Relaxed surfaces of NbSe2 (P63/mmc)

Miller indices refer to the conventional cell with roughly a = 3.4 Å, c = 12.5 Å. A slab's termination, or an adsorbate's site, needn't be the most stable one. Unless it was free, the lattice is the bulk crystal's, which may come from another functional.

A (0001) slab with O added as an adsorbate (6 Nb, 1 O and 12 Se atoms, net moment 1.7 μB), relaxed in RPBE with the first 9 atoms held:
19
Lattice="0 6.0193 0 -5.2128 3.0096 0 0 0 24.5399" pbc="T T F"
Se -1.738 1.003 5.067
Se -3.475 4.013 5.067
Se 0 4.013 5.067
Nb 0 0 6.759
Nb -1.738 3.01 6.759
Nb -3.475 6.019 6.759
Se -1.738 1.003 8.45
Se -3.475 4.013 8.45
Se 0 4.013 8.45
Se -3.475 2.118 13.537
Se 0 2.118 13.537
Se -1.738 5.127 13.706
Nb -1.738 3.022 15.268
Nb -5.127 3.171 15.267
Nb -3.561 6.18 15.267
Se -1.738 5.127 16.84
Se -3.476 2.118 16.995
Se 0 2.118 16.995
O -1.738 5.125 18.512

A (0001) slab with O added as an adsorbate (6 Nb, 1 O and 12 Se atoms, net moment 1.6 μB), relaxed in RPBE with the first 9 atoms held:
19
Lattice="0 6.0193 0 -5.2128 3.0096 0 0 0 24.5399" pbc="T T F"
Se -1.738 1.003 5.067
Se -3.475 4.013 5.067
Se 0 4.013 5.067
Nb 0 0 6.759
Nb -1.738 3.01 6.759
Nb -3.475 6.019 6.759
Se -1.738 1.003 8.45
Se -3.475 4.013 8.45
Se 0 4.013 8.45
Se -2.392 2.831 13.527
Se -4.288 5.784 13.533
Se -0.757 5.81 13.607
Nb -4.087 3.724 15.185
Nb -2.612 6.76 15.17
Nb -0.692 3.86 15.381
O -5.018 8.522 16.556
Se -2.386 2.665 16.915
Se -4.272 5.621 17.007
Se -1.555 5.653 17.185

A (0001) slab with O added as an adsorbate (6 Nb, 1 O and 12 Se atoms, net moment 1.7 μB), relaxed in RPBE with the first 9 atoms held:
19
Lattice="0 6.0193 0 -5.2128 3.0096 0 0 0 24.5399" pbc="T T F"
Se -1.738 1.003 5.067
Se -3.475 4.013 5.067
Se 0 4.013 5.067
Nb 0 0 6.759
Nb -1.738 3.01 6.759
Nb -3.475 6.019 6.759
Se -1.738 1.003 8.45
Se -3.475 4.013 8.45
Se 0 4.013 8.45
Se -3.672 2.12 13.554
Se -1.738 4.789 13.554
Se -5.016 5.13 13.554
O -1.738 1.003 15.183
Nb -5.201 3.003 15.329
Nb -1.738 3.023 15.329
Nb -3.487 6.012 15.329
Se -3.603 2.08 17.109
Se -1.738 4.868 17.109
Se -5.085 5.09 17.109

A (0001) slab (6 Nb and 12 Se atoms, net moment 3.3 μB), relaxed in RPBE with the first 9 atoms held:
18
Lattice="0 6.0193 0 -5.2128 3.0096 0 0 0 24.5399" pbc="T T F"
Se -1.738 1.003 5.067
Se -3.475 4.013 5.067
Se 0 4.013 5.067
Nb 0 0 6.759
Nb -1.738 3.01 6.759
Nb -3.475 6.019 6.759
Se -1.738 1.003 8.45
Se -3.475 4.013 8.45
Se 0 4.013 8.45
Se -2.817 2.648 13.689
Se -4.554 5.658 13.689
Se -1.079 5.658 13.689
Nb -4.554 3.651 15.382
Nb -1.079 3.652 15.381
Nb -2.817 6.661 15.381
Se -2.817 2.648 17.074
Se -4.554 5.658 17.075
Se -1.079 5.658 17.075

A (0001) slab with CO added as an adsorbate (1 C, 6 Nb, 1 O and 12 Se atoms, net moment 1.6 μB), relaxed in RPBE with the first 9 atoms held:
20
Lattice="0 6.0193 0 -5.2128 3.0096 0 0 0 24.5399" pbc="T T F"
Se -1.738 1.003 5.067
Se -3.475 4.013 5.067
Se 0 4.013 5.067
Nb 0 0 6.759
Nb -1.738 3.01 6.759
Nb -3.475 6.019 6.759
Se -1.738 1.003 8.45
Se -3.475 4.013 8.45
Se 0 4.013 8.45
Se -1.738 4.083 13.495
Se -0.006 1.133 13.679
Se -3.469 7.152 13.679
Nb -1.738 2.164 15.264
Nb -3.335 5.025 15.353
Nb -0.14 5.025 15.353
C -1.738 6.147 16.397
Se -4.357 3.649 17.273
Se -1.738 3.793 17.327
Se -4.331 6.659 17.273
O -1.738 7.019 17.319

A (0001) slab with CO added as an adsorbate (1 C, 6 Nb, 1 O and 12 Se atoms, net moment 1.6 μB), relaxed in RPBE with the first 9 atoms held:
20
Lattice="0 6.0193 0 -5.2128 3.0096 0 0 0 24.5399" pbc="T T F"
Se -1.738 1.003 5.067
Se -3.475 4.013 5.067
Se 0 4.013 5.067
Nb 0 0 6.759
Nb -1.738 3.01 6.759
Nb -3.475 6.019 6.759
Se -1.738 1.003 8.45
Se -3.475 4.013 8.45
Se 0 4.013 8.45
Se -2.575 2.513 13.372
Se -4.32 5.603 13.382
Se -0.9 5.674 13.581
Nb -4.094 3.549 15.127
Nb -0.861 3.535 15.143
C -0.922 1.007 15.215
Nb -2.92 6.504 15.32
O -4.634 6.505 16.681
Se -0.829 5.655 16.761
Se -2.468 2.586 17.025
Se -3.849 4.899 17.309

A (0001) slab with CO added as an adsorbate (1 C, 6 Nb, 1 O and 12 Se atoms, net moment 1.7 μB), relaxed in RPBE with the first 9 atoms held:
20
Lattice="0 6.0193 0 -5.2128 3.0096 0 0 0 24.5399" pbc="T T F"
Se -1.738 1.003 5.067
Se -3.475 4.013 5.067
Se 0 4.013 5.067
Nb 0 0 6.759
Nb -1.738 3.01 6.759
Nb -3.475 6.019 6.759
Se -1.738 1.003 8.45
Se -3.475 4.013 8.45
Se 0 4.013 8.45
Se -3.485 2.068 13.545
Se -0.01 2.068 13.545
Se -1.747 5.078 13.545
Nb -0.01 0.062 15.235
Nb -1.748 3.072 15.235
Nb -3.485 6.081 15.235
Se -3.485 2.068 16.925
Se -0.01 2.069 16.925
Se -1.747 5.078 16.925
O -3.306 4.358 21.052
C -4.059 3.606 21.459
